Relaxed surfaces of CdZnSn2As4 (I-4)

Miller indices refer to the conventional cell with roughly a = 6.1 Å, c = 12.1 Å. A slab's termination, or an adsorbate's site, needn't be the most stable one. Unless it was free, the lattice is the bulk crystal's, which may come from another functional.

A (001) slab (24 As, 6 Cd, 12 Sn and 6 Zn atoms), relaxed in r2SCAN+rVV10 with the first 28 atoms held:
48
Lattice="5.9681 0 0 0 11.9362 0 0 0 32.1914" pbc="T T F"
Cd 0 0 11.582
Sn 2.984 2.984 11.582
Cd 0 5.968 11.582
Sn 2.984 8.952 11.582
As 1.566 1.432 13.127
As 4.402 4.536 13.127
As 1.566 7.4 13.127
As 4.402 10.504 13.127
Zn 2.984 0 14.55
Sn 0 2.984 14.55
Zn 2.984 5.968 14.55
Sn 0 8.952 14.55
As 4.416 1.418 15.973
As 1.552 4.55 15.973
As 4.416 7.386 15.973
As 1.552 10.518 15.973
Sn 0 0 17.519
Cd 2.984 2.984 17.519
Sn 0 5.968 17.519
Cd 2.984 8.952 17.519
As 1.418 1.552 19.064
As 4.55 4.416 19.064
As 1.418 7.52 19.064
As 4.55 10.384 19.064
Sn 2.984 0 20.487
Zn 0 2.984 20.487
Sn 2.984 5.968 20.487
Zn 0 8.952 20.487
As 5.034 5.053 7.097
As 0.829 6.85 7.095
Sn 2.921 5.939 8.501
Sn 2.17 0.667 8.741
Zn 5.492 3.467 8.861
Zn 0.301 8.412 8.864
As 1.468 10.323 9.918
As 4.447 1.518 9.954
As 1.468 4.357 10.046
As 4.396 7.476 10.065
As 4.406 1.606 21.894
As 1.497 4.431 21.908
As 4.45 7.597 21.983
As 1.434 10.404 22.001
Cd 0.327 0.472 23.295
Cd 5.569 5.611 23.298
Sn 2.208 8.233 23.263
Sn 2.953 3.014 23.6
As 5.018 3.854 25.133
As 0.898 2.194 25.151
